Relaxed structures from a DFT study of Hf in place of Al at the 180° domain wall on (10-10) in wurtzite AlN

They can include metastable forms and reference structures, such as a clean host or a free molecule. Learned potentials proposed many of the starting structures, and made any amorphous part.

The defect with the wall at one place (Al107HfN108, charge +1), relaxed in r2SCAN+rVV10:
216
Lattice="10.0516 0 0 0 9.1249 0 0.0001 1.5206 23.7574" pbc="T T T"
N 2.692 2.197 0.928
Al 4.599 2.197 0.928
N 7.716 2.197 0.927
Al 9.625 2.196 0.924
N 2.692 5.239 0.928
Al 4.599 5.239 0.928
N 7.716 5.239 0.927
Al 9.625 5.239 0.924
N 2.692 8.28 0.929
Al 4.599 8.28 0.929
N 7.716 8.28 0.928
Al 9.625 8.28 0.926
N 0.196 0.676 1.768
Al 2.072 0.676 1.76
N 5.222 0.676 1.774
Al 7.098 0.676 1.76
N 0.197 3.718 1.765
Al 2.073 3.718 1.758
N 5.222 3.718 1.772
Al 7.097 3.718 1.758
N 0.196 6.759 1.769
Al 2.072 6.76 1.76
N 5.222 6.759 1.774
Al 7.098 6.759 1.76
N 2.698 0.676 3.527
Al 4.585 0.676 3.526
N 7.724 0.677 3.527
Al 9.611 0.677 3.519
N 2.699 3.718 3.523
Al 4.585 3.718 3.524
N 7.724 3.718 3.525
Al 9.61 3.718 3.514
N 2.698 6.759 3.527
Al 4.585 6.759 3.526
N 7.724 6.759 3.527
Al 9.611 6.759 3.519
N 0.185 2.2 4.391
Al 2.077 2.199 4.39
N 5.21 2.198 4.402
Al 7.1 2.198 4.391
N 0.185 5.235 4.391
Al 2.077 5.237 4.39
N 5.21 5.238 4.402
Al 7.1 5.238 4.391
N 0.185 8.28 4.392
Al 2.077 8.28 4.391
N 5.21 8.28 4.403
Al 7.101 8.28 4.391
Al 4.585 2.199 6.149
Al 9.609 2.206 6.132
Al 4.585 5.236 6.149
Al 9.609 5.229 6.132
Al 9.61 8.28 6.134
N 2.696 2.2 6.154
N 7.72 2.199 6.158
N 2.696 5.236 6.154
N 7.72 5.236 6.158
N 2.693 8.28 6.159
Al 4.583 8.28 6.151
N 7.721 8.28 6.158
N 0.18 0.686 7.005
Al 2.071 0.681 7.015
N 5.206 0.677 7.035
Al 7.093 0.678 7.016
N 0.18 3.718 7.034
Al 2.072 3.718 7.024
N 5.205 3.718 7.039
Al 7.093 3.718 7.025
N 0.18 6.75 7.005
Al 2.071 6.754 7.015
N 5.206 6.759 7.035
Al 7.093 6.758 7.016
Al 9.6 0.706 8.731
Al 9.6 6.73 8.731
N 2.691 0.69 8.783
Al 4.576 0.689 8.779
N 7.712 0.672 8.792
N 2.685 3.718 8.792
Al 4.58 3.718 8.787
N 7.718 3.718 8.792
Al 9.607 3.718 8.779
N 2.691 6.746 8.783
Al 4.576 6.746 8.779
N 7.712 6.764 8.792
N 0.219 8.281 9.544
Al 2.114 8.28 9.624
Al 7.032 8.28 9.622
N 0.168 2.191 9.675
Al 2.064 2.2 9.661
N 5.203 2.198 9.674
Al 7.086 2.2 9.655
N 0.168 5.245 9.675
Al 2.064 5.235 9.661
N 5.203 5.238 9.674
Al 7.087 5.236 9.655
N 5.16 8.28 9.668
N 2.703 2.211 11.419
Al 4.574 2.213 11.431
N 7.72 2.189 11.423
Al 9.594 2.242 11.433
N 2.704 5.224 11.419
Al 4.574 5.223 11.431
N 7.72 5.246 11.423
Al 9.594 5.194 11.434
N 2.647 8.28 11.428
Al 4.554 8.28 11.437
N 7.59 8.28 11.424
Hf 9.62 8.28 11.444
N 0.229 0.789 12.346
N 0.169 3.717 12.291
Al 2.079 3.718 12.281
N 5.204 3.718 12.283
Al 7.105 3.718 12.277
N 0.23 6.646 12.346
Al 2.151 6.726 12.311
Al 7.029 6.728 12.282
N 5.137 6.754 12.294
Al 2.151 9.835 12.311
N 5.137 9.807 12.294
Al 7.029 9.832 12.282
Al 0.271 3.718 14.148
N 2.179 3.718 14.127
Al 5.307 3.718 14.141
N 7.217 3.718 14.12
N 7.194 6.758 14.115
N 7.195 9.803 14.115
Al 0.319 6.734 14.2
N 2.215 6.759 14.151
Al 5.279 6.757 14.155
Al 0.319 9.826 14.2
N 2.214 9.802 14.151
Al 5.279 9.804 14.155
Al 2.811 2.211 14.991
N 4.681 2.205 14.986
Al 7.823 2.196 14.973
N 9.702 2.204 14.998
Al 2.811 5.225 14.991
N 4.681 5.23 14.986
Al 7.823 5.24 14.972
N 9.702 5.231 14.998
Al 2.818 8.28 15.002
N 4.684 8.28 14.992
Al 7.818 8.28 14.962
N 9.709 8.28 14.96
N 2.172 2.2 16.739
N 7.2 2.197 16.728
N 2.173 5.236 16.739
N 7.2 5.239 16.728
N 2.168 8.28 16.74
N 7.207 8.28 16.722
Al 0.285 2.204 16.762
Al 5.314 2.199 16.751
Al 0.285 5.231 16.762
Al 5.314 5.236 16.751
Al 0.282 8.28 16.751
Al 5.319 8.28 16.754
Al 2.796 3.718 17.623
N 4.685 3.718 17.613
Al 7.817 3.718 17.613
N 9.707 3.718 17.621
Al 2.794 6.758 17.619
N 4.686 6.759 17.608
Al 7.82 6.759 17.611
N 9.71 6.76 17.608
Al 2.794 9.802 17.619
N 4.686 9.801 17.608
Al 7.82 9.802 17.611
N 9.71 9.801 17.607
Al 0.279 3.718 19.381
N 2.17 3.718 19.371
Al 5.305 3.718 19.375
N 7.195 3.718 19.364
Al 0.279 6.76 19.374
N 2.17 6.759 19.368
Al 5.305 6.759 19.373
N 7.196 6.76 19.361
Al 0.279 9.8 19.373
N 2.17 9.801 19.367
Al 5.305 9.801 19.373
N 7.196 9.801 19.361
Al 2.796 2.196 20.243
N 4.683 2.196 20.24
Al 7.821 2.196 20.238
N 9.708 2.195 20.24
Al 2.796 5.239 20.243
N 4.683 5.239 20.24
Al 7.821 5.239 20.238
N 9.708 5.24 20.24
Al 2.796 8.28 20.241
N 4.683 8.28 20.239
Al 7.821 8.28 20.237
N 9.708 8.28 20.238
Al 0.284 2.196 22.004
N 2.16 2.196 21.995
Al 5.31 2.196 22.005
N 7.186 2.196 21.992
Al 0.284 5.239 22.004
N 2.16 5.239 21.996
Al 5.31 5.239 22.004
N 7.185 5.239 21.992
Al 0.284 8.28 22.003
N 2.16 8.28 21.994
Al 5.31 8.28 22.003
N 7.186 8.28 21.991
Al 2.784 3.717 22.837
N 4.692 3.718 22.838
Al 7.808 3.718 22.834
N 9.716 3.717 22.834
Al 2.784 6.76 22.837
N 4.692 6.76 22.838
Al 7.808 6.76 22.834
N 9.716 6.76 22.835
Al 2.783 9.801 22.837
N 4.692 9.801 22.838
Al 7.808 9.801 22.835
N 9.716 9.8 22.836

The defect with the wall at one place (Al107HfN108, charge +1), relaxed in r2SCAN+rVV10:
216
Lattice="10.0516 0 0 0 9.1249 0 0.0001 1.5206 23.7574" pbc="T T T"
N 2.694 2.197 0.927
Al 4.601 2.197 0.927
N 7.718 2.197 0.927
Al 9.626 2.196 0.925
N 2.694 5.239 0.928
Al 4.601 5.239 0.928
N 7.718 5.239 0.928
Al 9.626 5.24 0.925
N 2.693 8.28 0.928
Al 4.601 8.28 0.928
N 7.718 8.28 0.928
Al 9.626 8.28 0.927
N 0.198 0.676 1.769
Al 2.075 0.676 1.76
N 5.224 0.676 1.773
Al 7.1 0.676 1.76
N 0.199 3.718 1.765
Al 2.075 3.718 1.757
N 5.224 3.718 1.771
Al 7.099 3.718 1.759
N 0.198 6.759 1.77
Al 2.075 6.76 1.76
N 5.224 6.76 1.773
Al 7.099 6.759 1.761
N 2.7 0.676 3.526
Al 4.587 0.676 3.525
N 7.725 0.677 3.528
Al 9.612 0.677 3.52
N 2.701 3.718 3.523
Al 4.587 3.718 3.523
N 7.725 3.718 3.525
Al 9.612 3.718 3.514
N 2.7 6.759 3.526
Al 4.586 6.759 3.526
N 7.725 6.759 3.528
Al 9.612 6.759 3.52
N 0.187 2.201 4.391
Al 2.079 2.199 4.389
N 5.212 2.198 4.401
Al 7.102 2.198 4.392
N 0.187 5.235 4.391
Al 2.079 5.237 4.389
N 5.212 5.238 4.402
Al 7.102 5.238 4.392
N 0.187 8.28 4.393
Al 2.078 8.28 4.391
N 5.211 8.28 4.403
Al 7.102 8.28 4.393
Al 4.586 2.2 6.149
Al 9.609 2.207 6.132
Al 4.586 5.236 6.149
Al 9.609 5.229 6.133
Al 9.611 8.28 6.135
N 2.697 2.2 6.154
N 7.721 2.2 6.159
N 2.697 5.235 6.154
N 7.721 5.236 6.159
N 2.694 8.28 6.159
Al 4.585 8.28 6.15
N 7.722 8.28 6.16
N 0.181 0.686 7.005
Al 2.072 0.682 7.015
N 5.207 0.677 7.035
Al 7.094 0.678 7.019
N 0.18 3.718 7.036
Al 2.073 3.718 7.024
N 5.206 3.718 7.039
Al 7.095 3.718 7.029
N 0.181 6.75 7.005
Al 2.072 6.754 7.015
N 5.207 6.759 7.035
Al 7.094 6.758 7.019
Al 9.599 0.708 8.729
Al 9.599 6.728 8.729
N 2.692 0.691 8.781
Al 4.576 0.69 8.777
N 7.712 0.672 8.795
N 2.685 3.718 8.792
Al 4.579 3.718 8.786
N 7.718 3.718 8.796
Al 9.606 3.718 8.781
N 2.692 6.745 8.781
Al 4.576 6.746 8.777
N 7.712 6.765 8.795
N 0.222 8.281 9.538
Al 2.118 8.28 9.624
Al 7.032 8.28 9.631
N 0.168 2.19 9.678
Al 2.067 2.201 9.665
N 5.203 2.198 9.674
Al 7.089 2.2 9.665
N 0.168 5.246 9.678
Al 2.067 5.235 9.665
N 5.203 5.238 9.674
Al 7.089 5.236 9.665
N 5.158 8.28 9.667
N 2.693 2.209 11.422
Al 4.577 2.21 11.425
N 7.71 2.191 11.432
Al 9.598 2.243 11.433
N 2.693 5.226 11.422
Al 4.578 5.226 11.425
N 7.71 5.245 11.432
Al 9.599 5.193 11.434
N 2.63 8.28 11.43
Al 4.559 8.28 11.432
N 7.587 8.281 11.43
Hf 9.623 8.28 11.432
N 0.179 3.717 12.327
Al 2.067 3.718 12.313
N 5.205 3.718 12.312
Al 7.087 3.718 12.312
Al 2.119 6.724 12.331
Al 7.029 6.73 12.325
N 5.157 6.755 12.315
Al 2.119 9.836 12.331
N 5.157 9.806 12.315
Al 7.029 9.831 12.325
N 0.226 6.651 12.384
N 0.225 9.909 12.383
N 2.701 3.718 14.066
Al 4.581 3.718 14.082
N 7.731 3.718 14.061
Al 9.607 3.718 14.098
Al 9.599 6.73 14.145
N 2.705 6.756 14.085
Al 4.577 6.757 14.1
N 7.726 6.758 14.056
N 2.705 9.804 14.085
Al 4.576 9.804 14.1
N 7.726 9.802 14.056
Al 9.599 9.83 14.145
N 0.175 2.213 14.948
Al 2.084 2.204 14.933
N 5.204 2.2 14.916
Al 7.107 2.203 14.921
N 0.175 5.223 14.948
Al 2.085 5.232 14.933
N 5.204 5.236 14.916
Al 7.107 5.233 14.921
N 0.169 8.28 14.914
Al 2.084 8.28 14.926
N 5.205 8.28 14.914
Al 7.107 8.28 14.918
Al 0.28 2.203 16.799
N 2.188 2.199 16.772
Al 5.301 2.198 16.776
N 7.212 2.197 16.761
Al 0.281 5.232 16.799
N 2.188 5.237 16.773
Al 5.301 5.238 16.776
N 7.211 5.238 16.761
Al 0.275 8.28 16.784
N 2.18 8.28 16.764
Al 5.304 8.28 16.775
N 7.215 8.28 16.758
Al 2.807 3.718 17.616
N 4.681 3.718 17.611
Al 7.827 3.718 17.61
N 9.702 3.718 17.628
Al 2.803 6.76 17.61
N 4.679 6.761 17.608
Al 7.827 6.759 17.608
N 9.703 6.76 17.613
Al 2.803 9.8 17.61
N 4.679 9.8 17.608
Al 7.827 9.802 17.608
N 9.703 9.801 17.613
Al 0.285 3.718 19.388
N 2.174 3.718 19.37
Al 5.311 3.718 19.378
N 7.199 3.718 19.365
Al 0.285 6.76 19.38
N 2.173 6.76 19.365
Al 5.31 6.759 19.375
N 7.199 6.76 19.363
Al 0.285 9.8 19.38
N 2.173 9.8 19.365
Al 5.31 9.801 19.375
N 7.199 9.801 19.363
Al 2.798 2.196 20.239
N 4.686 2.196 20.238
Al 7.822 2.196 20.237
N 9.711 2.195 20.241
Al 2.798 5.239 20.239
N 4.686 5.239 20.238
Al 7.822 5.239 20.237
N 9.711 5.24 20.241
Al 2.797 8.28 20.238
N 4.686 8.28 20.237
Al 7.822 8.28 20.237
N 9.71 8.28 20.239
Al 0.287 2.196 22.006
N 2.163 2.196 21.994
Al 5.312 2.196 22.004
N 7.188 2.196 21.993
Al 0.287 5.239 22.006
N 2.163 5.239 21.994
Al 5.312 5.239 22.003
N 7.188 5.239 21.993
Al 0.287 8.28 22.005
N 2.163 8.28 21.994
Al 5.312 8.28 22.003
N 7.188 8.28 21.992
Al 2.786 3.717 22.835
N 4.694 3.718 22.836
Al 7.81 3.717 22.834
N 9.718 3.717 22.835
Al 2.786 6.76 22.836
N 4.694 6.76 22.837
Al 7.81 6.76 22.835
N 9.718 6.76 22.836
Al 2.786 9.801 22.836
N 4.694 9.801 22.837
Al 7.81 9.801 22.836
N 9.719 9.8 22.837
